Relaxed structures from a DFT study of Co on Pd's site in free-standing monolayer PdSe2 (pentagonal)

They can include metastable forms and reference structures, such as a clean host or a free molecule. Learned potentials proposed many of the starting structures, and made any amorphous part.

A slab (CoPd23Se48, charge +2, net moment 1 μB), relaxed in r2SCAN+rVV10:
72
Lattice="16.9274 11.692 0 -16.9274 11.692 0 0 0 18" pbc="T T F"
Se -0.041 1.34 8.035
Se -8.472 10.152 8.235
Se -6.855 13.039 8.212
Se -12.487 13.133 8.242
Se -8.474 16.013 8.24
Se 2.905 4.42 8.298
Se -6.849 7.184 8.272
Se -1.147 7.179 8.341
Se 10.056 7.215 8.271
Se -2.779 10.123 8.252
Se 13.864 10.05 8.34
Se 8.418 10.172 8.294
Se -1.19 13.075 8.336
Se 10.064 13.084 8.281
Se -2.83 15.969 8.27
Se -1.258 18.899 8.294
Se -2.694 4.152 8.369
Se 4.426 7.288 8.401
Se 2.801 10.186 8.433
Se -14.231 10.339 8.442
Se 4.393 13.125 8.415
Se 8.497 16.002 8.361
Se 4.346 18.979 8.362
Se 2.771 16.071 8.467
Co -14.766 12.594 8.825
Pd 5.096 3.66 9.016
Pd -3.374 6.451 9.013
Pd -6.25 9.422 8.99
Pd -3.427 12.348 9.011
Pd -9.075 12.388 8.995
Pd -6.266 15.27 8.983
Pd -0.376 3.602 9.053
Pd 7.854 6.547 9.052
Pd -9.08 6.551 9.052
Pd -0.595 9.439 9.111
Pd 10.607 9.434 9.084
Pd -11.965 9.527 9.061
Pd 7.841 12.407 9.068
Pd -0.63 15.316 9.115
Pd 10.726 15.279 9.099
Pd 5.013 15.361 9.143
Pd -3.481 18.177 9.054
Pd -0.835 21.162 9.064
Pd 2.226 6.579 9.178
Pd 5.031 9.503 9.161
Pd 2.188 12.416 9.189
Pd 2.137 18.324 9.171
Pd 13.524 12.195 9.384
Se -4.022 8.7 9.703
Se -9.728 8.8 9.739
Se -5.651 11.656 9.745
Se 1.831 2.984 9.842
Se -5.604 5.826 9.804
Se 7.267 8.784 9.843
Se -11.304 11.742 9.772
Se 11.194 11.681 9.829
Se 15.952 11.822 9.827
Se -9.631 14.622 9.779
Se -4.057 14.571 9.762
Se -5.693 17.479 9.788
Se 5.627 17.6 9.845
Se -3.95 2.861 9.925
Se -0.005 5.839 9.944
Se 5.668 5.86 9.862
Se -0.042 11.684 9.891
Se 5.644 11.737 9.901
Se 7.248 14.635 9.856
Se -0.076 17.573 9.882
Se -4.155 20.35 9.902
Se 1.421 20.6 9.856
Se 1.606 8.794 9.965
Se 1.564 14.646 9.956

A slab (CoPd23Se48, charge +2, net moment 3 μB), relaxed in r2SCAN+rVV10:
72
Lattice="16.9274 11.692 0 -16.9274 11.692 0 0 0 18" pbc="T T F"
Se -0.065 1.314 7.995
Se -8.471 10.149 8.201
Se -2.778 10.137 8.237
Se -12.484 13.135 8.205
Se -6.854 13.056 8.211
Se -2.704 4.151 8.341
Se 2.92 4.429 8.26
Se -6.851 7.186 8.266
Se -1.142 7.182 8.303
Se 10.059 7.229 8.34
Se -1.186 13.089 8.349
Se 10.072 13.075 8.347
Se -8.468 16.021 8.256
Se -2.832 15.987 8.324
Se 4.339 18.973 8.343
Se 4.439 7.286 8.414
Se 13.847 10.045 8.443
Se 8.423 10.166 8.352
Se -14.228 10.328 8.383
Se 8.496 15.986 8.367
Se -1.271 18.913 8.361
Se 2.806 10.184 8.455
Se 4.395 13.119 8.451
Se 2.769 16.07 8.489
Co -14.77 12.595 8.741
Pd -0.38 3.597 9
Pd 5.1 3.657 8.996
Pd -9.081 6.548 9.039
Pd -3.368 6.456 8.989
Pd -6.249 9.422 8.965
Pd -11.962 9.525 9.022
Pd -9.076 12.386 8.967
Pd -3.423 12.354 9.017
Pd -6.265 15.274 9.011
Pd 7.852 6.547 9.091
Pd -0.597 9.439 9.099
Pd 7.844 12.406 9.126
Pd 10.729 15.278 9.116
Pd -3.49 18.18 9.13
Pd -0.838 21.176 9.12
Pd 2.231 6.575 9.163
Pd 10.603 9.438 9.179
Pd 5.032 9.499 9.192
Pd 2.186 12.413 9.206
Pd -0.629 15.325 9.153
Pd 5.013 15.362 9.157
Pd 2.135 18.331 9.174
Pd 13.528 12.194 9.456
Se -4.018 8.708 9.685
Se -9.728 8.803 9.715
Se -11.307 11.737 9.732
Se -5.651 11.652 9.719
Se 1.826 2.979 9.772
Se -5.594 5.83 9.779
Se -9.635 14.613 9.778
Se -4.06 14.569 9.79
Se 5.622 17.606 9.835
Se -3.935 2.887 9.941
Se -0.005 5.828 9.902
Se 5.664 5.845 9.877
Se 7.26 8.779 9.902
Se -0.047 11.683 9.902
Se 5.643 11.729 9.932
Se 11.203 11.69 9.904
Se 15.976 11.857 9.856
Se 7.247 14.645 9.887
Se -5.706 17.474 9.853
Se -0.067 17.584 9.929
Se 1.446 20.62 9.852
Se 1.596 8.781 9.957
Se 1.567 14.641 9.974
Se -4.166 20.341 10.005

A slab (CoPd23Se48, charge +2, net moment 3 μB), relaxed in r2SCAN+rVV10:
72
Lattice="16.9274 11.692 0 -16.9274 11.692 0 0 0 18" pbc="T T F"
Se -1.24 1.409 8.138
Se -2.852 4.324 8.208
Se 2.851 4.332 8.206
Se -6.867 7.242 8.249
Se -1.234 7.245 8.214
Se 10.054 7.237 8.236
Se 14.074 10.146 8.179
Se -2.847 10.162 8.239
Se 2.809 10.162 8.241
Se 8.443 10.167 8.247
Se -1.227 13.079 8.233
Se 10.062 13.086 8.224
Se -2.846 16.001 8.221
Se -1.226 18.922 8.203
Se 4.428 7.245 8.258
Se -8.489 10.175 8.279
Se -6.882 13.084 8.265
Se 4.422 13.095 8.258
Se -8.489 16.01 8.264
Se 2.808 16.015 8.25
Se 8.448 16.016 8.255
Se 4.432 18.942 8.288
Se -14.115 10.193 8.354
Se -12.56 13.07 8.398
Pd -0.626 3.622 8.917
Pd 13.497 12.385 8.948
Pd -0.629 21.153 8.945
Pd 5.03 3.634 9.049
Pd -9.081 6.548 9.023
Pd -3.445 6.547 8.988
Pd 2.198 6.542 8.986
Pd 7.844 6.55 9.021
Pd -6.268 9.472 9.02
Pd -0.623 9.467 8.986
Pd 5.025 9.474 9.02
Pd 10.668 9.471 8.981
Co -14.727 12.393 8.998
Pd -3.447 12.393 8.995
Pd 2.2 12.393 9.002
Pd 7.848 12.395 9.009
Pd -6.268 15.317 9.012
Pd -0.624 15.313 8.978
Pd 5.024 15.32 9.02
Pd 10.669 15.315 8.991
Pd -3.443 18.237 8.97
Pd 2.203 18.245 9.013
Pd -11.901 9.474 9.086
Pd -9.095 12.403 9.053
Se 0.034 0.024 9.599
Se 1.59 2.902 9.645
Se -4.037 2.918 9.728
Se -0.03 5.845 9.716
Se -0.021 11.693 9.747
Se 11.284 11.702 9.734
Se -4.043 14.623 9.749
Se -0.028 17.543 9.738
Se -4.038 20.468 9.727
Se -5.659 5.853 9.765
Se 5.629 5.864 9.789
Se -9.676 8.773 9.8
Se -4.046 8.772 9.756
Se 1.594 8.771 9.752
Se 7.248 8.786 9.774
Se -5.661 11.704 9.781
Se 5.629 11.706 9.767
Se -9.672 14.643 9.816
Se 1.591 14.625 9.762
Se 7.248 14.625 9.77
Se 5.633 17.542 9.793
Se -5.653 17.552 9.753
Se 1.549 20.455 9.791
Se -11.287 11.688 9.862

A slab (CoPd23Se48, charge +1, net moment 2 μB), relaxed in r2SCAN+rVV10:
72
Lattice="16.9274 11.692 0 -16.9274 11.692 0 0 0 18" pbc="T T F"
Se -1.225 1.391 8.177
Se -2.849 4.322 8.204
Se 2.834 4.322 8.2
Se -6.873 7.245 8.246
Se -1.227 7.244 8.21
Se 4.423 7.242 8.213
Se 10.061 7.244 8.248
Se -2.84 10.171 8.233
Se 2.809 10.17 8.231
Se 8.451 10.162 8.229
Se 14.09 10.156 8.232
Se -1.226 13.093 8.247
Se 4.418 13.092 8.245
Se 10.06 13.09 8.231
Se -8.481 16.004 8.238
Se 8.444 16.01 8.242
Se -8.487 10.166 8.261
Se -12.567 13.057 8.309
Se -6.877 13.085 8.261
Se -2.84 16.012 8.255
Se 2.805 16.025 8.279
Se -1.221 18.936 8.27
Se 4.416 18.948 8.287
Se -14.119 10.238 8.387
Pd -0.624 3.615 8.927
Pd 5.021 3.617 8.995
Pd -9.085 6.548 9.011
Pd -3.44 6.548 8.982
Pd 2.202 6.538 8.963
Pd 7.842 6.546 8.989
Pd -6.263 9.471 9.003
Pd -0.622 9.468 8.983
Pd 5.025 9.47 8.985
Pd 10.668 9.473 8.997
Co -14.727 12.394 9.003
Pd -9.093 12.397 9.028
Pd -3.443 12.396 9.006
Pd 2.201 12.394 9.001
Pd 7.846 12.392 8.994
Pd 13.495 12.391 8.972
Pd -6.266 15.315 9.008
Pd -0.623 15.318 9.019
Pd 5.023 15.32 9.016
Pd 10.665 15.317 8.991
Pd -3.44 18.242 9.018
Pd 2.199 18.251 9.042
Pd -0.619 21.17 9.011
Pd -11.902 9.48 9.072
Se 1.591 2.857 9.618
Se 0.04 0.04 9.696
Se -4.039 2.931 9.734
Se -0.016 5.84 9.713
Se -5.653 5.852 9.746
Se 5.623 5.851 9.737
Se 1.595 8.763 9.724
Se 11.279 11.704 9.739
Se -9.676 8.773 9.79
Se -4.042 8.777 9.752
Se 7.242 8.777 9.751
Se -11.299 11.704 9.823
Se -5.658 11.696 9.766
Se -0.017 11.696 9.757
Se 5.629 11.696 9.755
Se -9.688 14.631 9.772
Se -4.049 14.625 9.774
Se 1.593 14.617 9.772
Se 7.243 14.618 9.763
Se -5.659 17.544 9.759
Se -0.021 17.546 9.794
Se 5.631 17.544 9.787
Se -4.044 20.477 9.768
Se 1.568 20.466 9.807

A slab (CoPd23Se48, net moment 1 μB), relaxed in r2SCAN+rVV10:
72
Lattice="16.9274 11.692 0 -16.9274 11.692 0 0 0 18" pbc="T T F"
Se -1.22 1.389 8.177
Se -2.841 4.324 8.198
Se 2.828 4.315 8.211
Se -6.873 7.247 8.247
Se -1.225 7.243 8.227
Se 4.42 7.242 8.233
Se 2.806 10.167 8.242
Se 8.452 10.163 8.235
Se 14.099 10.157 8.219
Se 4.412 13.094 8.249
Se 10.057 13.089 8.221
Se 8.446 16.016 8.238
Se 10.061 7.238 8.251
Se -8.485 10.169 8.278
Se -2.837 10.168 8.254
Se -12.58 13.07 8.318
Se -6.879 13.086 8.281
Se -1.228 13.089 8.269
Se -8.481 16.004 8.267
Se -2.836 16.008 8.272
Se 2.803 16.023 8.275
Se -1.225 18.93 8.265
Se 4.408 18.955 8.284
Se -14.113 10.241 8.354
Pd -0.622 3.612 8.93
Pd 5.016 3.621 9.02
Pd -9.085 6.549 9.014
Pd -3.44 6.547 8.985
Pd 2.202 6.536 8.979
Pd 7.843 6.547 9.007
Pd -6.264 9.471 9.02
Pd -0.619 9.466 9.003
Pd 5.023 9.472 8.997
Pd 10.669 9.472 8.993
Co -14.727 12.394 9.002
Pd -9.095 12.397 9.044
Pd -3.444 12.393 9.027
Pd 2.2 12.394 9.014
Pd 7.846 12.394 8.992
Pd 13.497 12.39 8.961
Pd -6.266 15.316 9.032
Pd -0.621 15.317 9.033
Pd 5.021 15.321 9.014
Pd 10.666 15.317 8.981
Pd -3.442 18.24 9.02
Pd 2.198 18.252 9.041
Pd -0.614 21.167 8.992
Pd -11.905 9.482 9.07
Se 1.584 2.853 9.65
Se -4.039 2.929 9.721
Se -5.653 5.849 9.75
Se -0.011 5.83 9.723
Se 1.596 8.763 9.749
Se -16.874 11.72 9.686
Se 11.283 11.705 9.733
Se 5.626 5.855 9.757
Se -9.684 8.772 9.798
Se -4.046 8.77 9.765
Se 7.238 8.78 9.757
Se -11.306 11.705 9.823
Se -5.657 11.695 9.79
Se -0.012 11.692 9.776
Se 5.631 11.7 9.757
Se -9.699 14.627 9.794
Se -4.05 14.622 9.792
Se 1.596 14.621 9.786
Se 7.241 14.622 9.757
Se -5.658 17.549 9.78
Se -0.018 17.547 9.794
Se 5.63 17.547 9.78
Se -4.042 20.478 9.755
Se 1.575 20.476 9.801

A slab (CoPd23Se48, net moment 3 μB), relaxed in r2SCAN+rVV10:
72
Lattice="16.9274 11.692 0 -16.9274 11.692 0 0 0 18" pbc="T T F"
Se -12.528 13.115 8.132
Se 2.795 4.335 8.239
Se -6.866 7.234 8.226
Se -1.234 7.245 8.226
Se 4.421 7.247 8.24
Se 10.059 7.249 8.244
Se -14.138 10.128 8.2
Se -8.477 10.16 8.185
Se -2.84 10.166 8.213
Se 2.814 10.169 8.24
Se -6.867 13.091 8.202
Se -1.228 13.09 8.218
Se -8.474 16.021 8.208
Se -2.838 16.015 8.221
Se 2.813 15.998 8.242
Se -1.225 18.941 8.242
Se 4.415 18.911 8.234
Se -1.198 1.382 8.349
Se -2.831 4.307 8.272
Se 8.452 10.166 8.258
Se 14.093 10.168 8.288
Se 4.423 13.084 8.255
Se 10.064 13.087 8.268
Se 8.453 16.004 8.254
Pd -11.908 9.459 8.94
Pd -9.089 12.393 8.93
Pd -0.619 3.636 9.047
Pd 5.023 3.636 8.955
Pd -9.081 6.548 8.992
Pd -3.445 6.548 8.997
Pd 7.844 6.549 8.996
Pd 2.203 6.565 8.992
Pd -6.266 9.471 8.968
Pd -0.626 9.477 8.98
Pd 5.027 9.471 9.011
Pd 10.666 9.471 9.021
Co -14.727 12.392 8.996
Pd -3.445 12.396 8.973
Pd 2.201 12.394 8.998
Pd 7.847 12.393 9.022
Pd -6.264 15.318 8.974
Pd -0.626 15.317 8.984
Pd 5.028 15.311 9.014
Pd 10.667 15.318 9.024
Pd -3.442 18.24 8.999
Pd 2.198 18.222 9.001
Pd -0.621 21.153 9.042
Pd 13.491 12.394 9.061
Se -11.327 11.711 9.643
Se -9.696 8.79 9.716
Se -4.052 8.783 9.737
Se -5.663 11.701 9.725
Se -0.022 11.703 9.741
Se -9.691 14.619 9.706
Se -4.05 14.623 9.737
Se -4.048 2.937 9.804
Se 1.609 2.965 9.788
Se 5.628 5.848 9.753
Se -5.66 5.862 9.764
Se -0.014 5.875 9.755
Se 1.588 8.789 9.752
Se 7.24 8.773 9.774
Se 5.63 11.698 9.778
Se 11.269 11.698 9.791
Se 1.587 14.619 9.756
Se 7.242 14.622 9.779
Se -5.657 17.54 9.751
Se -0.019 17.542 9.754
Se 5.636 17.544 9.764
Se -4.051 20.459 9.786
Se 1.609 20.452 9.755
Se 0.001 23.367 9.868

A slab (CoPd23Se48, net moment 1 μB), relaxed in HSE06:
72
Lattice="17.0428 11.6918 0 -17.0428 11.6918 0 0 0 17" pbc="T T F"
Se -1.23 1.386 7.726
Se -2.847 4.319 7.735
Se 2.849 4.308 7.744
Se 14.203 10.157 7.746
Se 10.117 13.085 7.748
Se -6.929 7.243 7.768
Se -1.244 7.241 7.752
Se 4.439 7.237 7.758
Se 10.117 7.235 7.769
Se -14.203 10.221 7.847
Se -8.533 10.166 7.789
Se -2.847 10.165 7.772
Se 2.836 10.163 7.763
Se 8.518 10.16 7.757
Se -12.662 13.073 7.813
Se -6.935 13.083 7.793
Se -1.246 13.087 7.782
Se 4.434 13.088 7.767
Se -8.53 16.001 7.782
Se -2.846 16.006 7.782
Se 2.834 16.018 7.786
Se 8.515 16.011 7.762
Se -1.243 18.931 7.777
Se 4.432 18.945 7.795
Pd -0.623 3.615 8.453
Pd 5.05 3.62 8.514
Pd -9.147 6.549 8.511
Pd -3.464 6.547 8.488
Pd 2.216 6.537 8.485
Pd 7.896 6.546 8.505
Pd -11.989 9.479 8.547
Pd -6.308 9.471 8.513
Pd -0.625 9.468 8.5
Pd 5.057 9.47 8.497
Pd 10.74 9.471 8.493
Co -14.826 12.394 8.503
Pd -9.157 12.396 8.53
Pd -3.467 12.394 8.518
Pd 2.216 12.394 8.508
Pd 7.899 12.393 8.493
Pd 13.589 12.391 8.473
Pd -6.309 15.316 8.521
Pd -0.625 15.318 8.52
Pd 5.056 15.319 8.51
Pd 10.739 15.316 8.486
Pd -3.465 18.241 8.51
Pd 2.215 18.25 8.527
Pd -0.62 21.166 8.495
Se -4.078 2.932 9.21
Se 1.59 2.875 9.159
Se -0.003 5.841 9.209
Se -5.682 5.853 9.229
Se 5.674 5.854 9.235
Se -4.085 8.775 9.239
Se 1.596 8.769 9.227
Se 7.278 8.781 9.234
Se -16.993 11.716 9.19
Se -0.003 11.698 9.246
Se 5.679 11.702 9.233
Se 11.368 11.706 9.215
Se 7.28 14.624 9.235
Se -5.686 17.551 9.248
Se -4.081 20.478 9.231
Se -9.765 8.777 9.262
Se -11.38 11.709 9.274
Se -5.686 11.7 9.258
Se -9.773 14.628 9.263
Se -4.087 14.626 9.257
Se 1.596 14.625 9.253
Se 5.677 17.548 9.252
Se -0.007 17.552 9.256
Se 1.583 20.481 9.265

A slab (CoPd23Se48, net moment 3 μB), relaxed in HSE06:
72
Lattice="17.0428 11.6918 0 -17.0428 11.6918 0 0 0 17" pbc="T T F"
Se -12.593 13.123 7.616
Se -6.922 7.227 7.749
Se -14.222 10.109 7.696
Se -8.522 10.155 7.696
Se -2.847 10.16 7.731
Se -6.919 13.089 7.712
Se -1.243 13.086 7.735
Se -8.52 16.022 7.729
Se -2.846 16.012 7.738
Se -2.84 4.3 7.815
Se 2.82 4.328 7.773
Se -1.252 7.239 7.756
Se 4.442 7.243 7.771
Se 10.117 7.246 7.772
Se 2.844 10.164 7.766
Se 8.518 10.163 7.795
Se 14.194 10.166 7.825
Se 4.444 13.08 7.782
Se 10.122 13.082 7.808
Se 2.842 15.993 7.764
Se 8.521 15.999 7.786
Se -1.245 18.936 7.761
Se 4.436 18.903 7.751
Se -1.221 1.378 7.902
Pd 5.063 3.637 8.45
Pd -11.988 9.457 8.421
Pd -9.146 12.393 8.417
Pd -9.143 6.547 8.493
Pd -3.468 6.547 8.505
Pd 7.898 6.549 8.504
Pd 2.218 6.564 8.5
Pd -6.308 9.469 8.46
Pd -0.629 9.475 8.48
Pd 5.06 9.471 8.519
Pd 10.736 9.469 8.533
Co -14.827 12.392 8.499
Pd -3.466 12.393 8.464
Pd 2.216 12.393 8.499
Pd 7.898 12.393 8.535
Pd -6.305 15.317 8.468
Pd -0.628 15.316 8.481
Pd 5.061 15.311 8.518
Pd 10.739 15.317 8.539
Pd -3.466 18.237 8.497
Pd 2.214 18.221 8.498
Pd -0.631 21.149 8.55
Pd -0.624 3.637 8.575
Pd 13.577 12.393 8.583
Se -11.39 11.715 9.097
Se -5.689 5.867 9.249
Se -0.005 5.883 9.246
Se 5.677 5.85 9.239
Se -9.772 8.794 9.183
Se -4.09 8.787 9.212
Se 1.59 8.792 9.234
Se -5.69 11.703 9.191
Se -0.012 11.705 9.217
Se -9.762 14.62 9.176
Se -4.086 14.623 9.206
Se 1.588 14.621 9.233
Se -5.685 17.539 9.229
Se -0.01 17.544 9.228
Se 5.683 17.548 9.242
Se 1.612 20.458 9.225
Se -4.089 2.94 9.302
Se 1.609 2.984 9.3
Se 7.277 8.775 9.262
Se 5.675 11.7 9.264
Se 11.351 11.698 9.288
Se 7.279 14.626 9.267
Se -4.091 20.455 9.272
Se -0.018 23.355 9.384

A slab (CoPd23Se48, charge -1), relaxed in r2SCAN+rVV10:
72
Lattice="16.9274 11.692 0 -16.9274 11.692 0 0 0 18" pbc="T T F"
Se -1.236 1.382 8.095
Se -2.858 4.338 8.143
Se 2.833 4.307 8.182
Se -1.22 7.241 8.222
Se 4.427 7.245 8.217
Se 10.064 7.232 8.246
Se 2.801 10.167 8.238
Se 8.453 10.167 8.225
Se 14.122 10.168 8.186
Se 4.407 13.1 8.246
Se 10.056 13.088 8.212
Se 8.443 16.021 8.227
Se -6.879 7.255 8.262
Se -8.494 10.162 8.327
Se -2.84 10.166 8.27
Se -6.884 13.088 8.302
Se -1.229 13.087 8.281
Se -8.492 15.992 8.305
Se -2.832 16.007 8.291
Se 2.803 16.036 8.285
Se -1.226 18.921 8.276
Se 4.392 18.989 8.32
Se -14.095 10.296 8.413
Se -12.634 13.063 8.398
Pd -0.627 3.597 8.853
Pd 13.497 12.396 8.924
Pd 5.004 3.621 9.035
Pd -9.086 6.549 9.03
Pd -3.44 6.547 8.973
Pd 2.21 6.528 8.956
Pd 7.845 6.548 9.009
Pd -6.263 9.471 9.045
Pd -0.619 9.462 9.005
Pd 5.019 9.475 8.983
Pd 10.671 9.472 8.976
Co -14.726 12.393 8.998
Pd -3.443 12.391 9.041
Pd 2.2 12.393 9.014
Pd 7.844 12.397 8.982
Pd -0.617 15.313 9.048
Pd 5.02 15.326 9.012
Pd 10.665 15.316 8.963
Pd -3.443 18.239 9.023
Pd -0.603 21.166 8.979
Pd -11.9 9.497 9.143
Pd -9.095 12.391 9.085
Pd -6.269 15.316 9.055
Pd 2.191 18.26 9.061
Se 1.566 2.797 9.585
Se -16.818 11.726 9.604
Se -4.029 2.935 9.676
Se -5.646 5.841 9.742
Se 0.005 5.795 9.683
Se 1.595 8.75 9.738
Se 7.234 8.781 9.741
Se 5.631 11.702 9.747
Se 11.289 11.703 9.719
Se 7.242 14.625 9.745
Se -4.031 20.49 9.723
Se 5.626 5.863 9.75
Se -4.042 8.764 9.782
Se -5.656 11.697 9.805
Se -0.007 11.685 9.78
Se -9.723 14.615 9.831
Se -4.051 14.618 9.806
Se 1.602 14.62 9.79
Se -0.023 17.544 9.811
Se -5.662 17.555 9.79
Se 5.622 17.55 9.784
Se 1.571 20.485 9.828
Se -9.67 8.758 9.855
Se -11.293 11.71 9.905

A slab (CoPd23Se48, charge -1, net moment 2 μB), relaxed in r2SCAN+rVV10:
72
Lattice="16.9274 11.692 0 -16.9274 11.692 0 0 0 18" pbc="T T F"
Se -2.865 4.321 8.209
Se 2.828 4.339 8.208
Se -6.866 7.241 8.239
Se -1.241 7.247 8.218
Se 10.067 7.243 8.242
Se 4.441 7.253 8.227
Se -8.478 10.155 8.239
Se -2.845 10.165 8.232
Se 2.814 10.171 8.245
Se 14.089 10.169 8.246
Se -12.545 13.092 8.237
Se -6.861 13.093 8.224
Se -1.23 13.087 8.231
Se -8.48 16.011 8.239
Se -2.84 16.013 8.245
Se 8.446 16.009 8.243
Se -1.239 1.378 8.251
Se -14.102 10.203 8.349
Se 8.451 10.167 8.252
Se 4.421 13.09 8.266
Se 10.059 13.086 8.258
Se 2.812 16.009 8.27
Se -1.236 18.928 8.259
Se 4.395 18.949 8.301
Pd -0.636 3.627 8.94
Pd 5.031 3.63 8.985
Pd -9.074 6.546 9.012
Pd -3.452 6.55 8.988
Pd 2.219 6.562 8.959
Pd 7.852 6.55 9
Pd -6.26 9.47 8.996
Pd -0.627 9.474 8.983
Pd 5.028 9.475 9.01
Pd 10.664 9.47 9.012
Co -14.727 12.394 8.993
Pd -9.072 12.389 8.985
Pd -3.445 12.395 8.993
Pd 2.2 12.394 9.007
Pd 7.845 12.393 9.018
Pd 13.472 12.399 9.013
Pd -6.263 15.318 8.999
Pd -0.627 15.313 9.004
Pd 5.028 15.314 9.025
Pd 10.661 15.317 9.007
Pd -3.451 18.237 9.01
Pd 2.181 18.226 9.046
Pd -0.631 21.159 9.015
Pd -11.891 9.467 9.052
Se 1.574 2.891 9.645
Se 0.004 5.836 9.695
Se 5.636 5.858 9.749
Se 1.587 8.776 9.74
Se -11.29 11.717 9.739
Se -5.66 11.701 9.749
Se -0.021 11.696 9.748
Se -4.045 2.942 9.759
Se -5.659 5.854 9.762
Se -9.662 8.776 9.786
Se -4.045 8.778 9.761
Se 7.241 8.774 9.768
Se -16.907 11.699 9.752
Se 5.632 11.701 9.782
Se 11.264 11.696 9.783
Se -9.689 14.617 9.755
Se -4.05 14.62 9.761
Se 1.587 14.617 9.768
Se 7.246 14.625 9.776
Se -5.666 17.545 9.771
Se -0.039 17.536 9.784
Se 5.642 17.543 9.782
Se -4.045 20.47 9.768
Se 1.574 20.451 9.792

A slab (CoPd23Se48, charge -1, net moment 4 μB), relaxed in r2SCAN+rVV10:
72
Lattice="16.9274 11.692 0 -16.9274 11.692 0 0 0 18" pbc="T T F"
Se -12.526 13.115 8.141
Se -6.863 7.238 8.231
Se 10.061 7.251 8.249
Se -14.109 10.152 8.168
Se -8.469 10.164 8.17
Se -2.852 10.165 8.226
Se 8.457 10.174 8.249
Se -6.857 13.087 8.198
Se -1.233 13.084 8.226
Se -8.471 16.016 8.224
Se -2.844 16.015 8.244
Se 2.822 15.987 8.237
Se -1.238 18.933 8.221
Se 4.418 18.921 8.213
Se -2.839 4.31 8.3
Se 2.813 4.331 8.327
Se -1.229 7.239 8.259
Se 4.424 7.244 8.267
Se 2.807 10.165 8.258
Se 14.055 10.181 8.261
Se 4.424 13.076 8.253
Se 10.071 13.082 8.266
Se 8.461 16 8.251
Se -1.21 1.384 8.353
Pd -11.896 9.47 8.929
Pd -9.078 12.392 8.932
Pd 5.056 3.623 9
Pd -9.078 6.543 8.981
Pd 7.85 6.546 9.004
Pd -3.447 6.555 9.021
Pd 2.206 6.568 9.033
Pd -6.267 9.473 8.978
Pd -0.638 9.483 9.004
Pd 5.023 9.479 9.021
Pd 10.663 9.473 9.029
Co -14.727 12.39 8.996
Pd -3.451 12.39 8.986
Pd 2.201 12.393 9.004
Pd 7.852 12.398 9.022
Pd -6.26 15.316 8.979
Pd -0.623 15.309 8.986
Pd 5.039 15.303 9.002
Pd 10.67 15.315 9.028
Pd -3.447 18.245 9.001
Pd 2.197 18.22 8.972
Pd -0.655 21.163 9.002
Pd -0.63 3.625 9.068
Pd 13.477 12.396 9.069
Se -11.317 11.71 9.643
Se -9.687 8.787 9.701
Se -5.67 11.705 9.741
Se -9.652 14.607 9.745
Se -0.022 17.546 9.735
Se 5.632 17.549 9.741
Se 1.59 20.459 9.677
Se -4.054 2.932 9.833
Se 1.581 2.935 9.825
Se -5.662 5.859 9.771
Se -0.016 5.865 9.785
Se 5.642 5.854 9.777
Se -4.058 8.788 9.757
Se 1.579 8.801 9.773
Se 7.246 8.773 9.766
Se -0.023 11.711 9.754
Se 5.635 11.704 9.781
Se 11.26 11.701 9.809
Se -4.054 14.613 9.761
Se 1.592 14.621 9.75
Se 7.255 14.624 9.783
Se -5.657 17.539 9.756
Se -4.052 20.465 9.784
Se 0.001 23.365 9.859

A slab (CoPd23Se48, charge -1, net moment 2 μB), relaxed in HSE06:
72
Lattice="17.0428 11.6918 0 -17.0428 11.6918 0 0 0 17" pbc="T T F"
Se 2.833 4.328 7.746
Se -1.251 7.239 7.739
Se -8.526 10.147 7.738
Se -2.85 10.16 7.738
Se -12.609 13.121 7.666
Se -6.913 13.092 7.722
Se -1.243 13.086 7.743
Se -2.864 4.309 7.758
Se -6.929 7.235 7.763
Se 4.46 7.248 7.752
Se 10.123 7.243 7.769
Se -14.192 10.16 7.795
Se 2.842 10.169 7.761
Se 8.516 10.167 7.788
Se 14.199 10.174 7.806
Se 4.441 13.088 7.792
Se 10.117 13.081 7.805
Se -8.523 16.014 7.752
Se -2.843 16.013 7.761
Se 2.843 16.003 7.792
Se 8.513 16.003 7.784
Se -1.253 18.925 7.776
Se 4.411 18.937 7.817
Se -1.24 1.36 7.861
Pd -9.134 12.39 8.445
Pd -0.635 3.628 8.493
Pd 5.068 3.636 8.459
Pd -9.144 6.548 8.515
Pd -3.468 6.548 8.488
Pd 2.234 6.564 8.462
Pd 7.903 6.551 8.501
Pd -11.976 9.467 8.507
Pd -6.303 9.471 8.479
Pd -0.63 9.473 8.473
Pd 5.059 9.475 8.509
Pd 10.734 9.469 8.525
Co -14.827 12.394 8.498
Pd -3.464 12.392 8.475
Pd 2.215 12.393 8.504
Pd 7.894 12.395 8.534
Pd -6.303 15.318 8.485
Pd -0.627 15.312 8.5
Pd 5.061 15.315 8.534
Pd 10.734 15.316 8.526
Pd -3.472 18.236 8.509
Pd 2.197 18.223 8.543
Pd -0.637 21.151 8.546
Pd 13.565 12.397 8.56
Se -11.373 11.735 9.14
Se 1.581 2.935 9.204
Se 0.02 5.849 9.185
Se -5.683 5.86 9.24
Se 5.683 5.861 9.233
Se -9.748 8.787 9.245
Se -4.083 8.783 9.221
Se 1.588 8.783 9.215
Se 7.273 8.774 9.249
Se -5.686 11.705 9.202
Se -0.01 11.698 9.216
Se -9.769 14.612 9.201
Se -4.085 14.619 9.222
Se 1.589 14.618 9.247
Se -5.692 17.544 9.243
Se -4.085 2.949 9.266
Se 5.674 11.702 9.266
Se 11.344 11.696 9.285
Se 7.281 14.628 9.269
Se -0.028 17.539 9.255
Se 5.682 17.549 9.265
Se -4.089 20.466 9.258
Se 1.599 20.46 9.256
Se -0.001 23.359 9.334
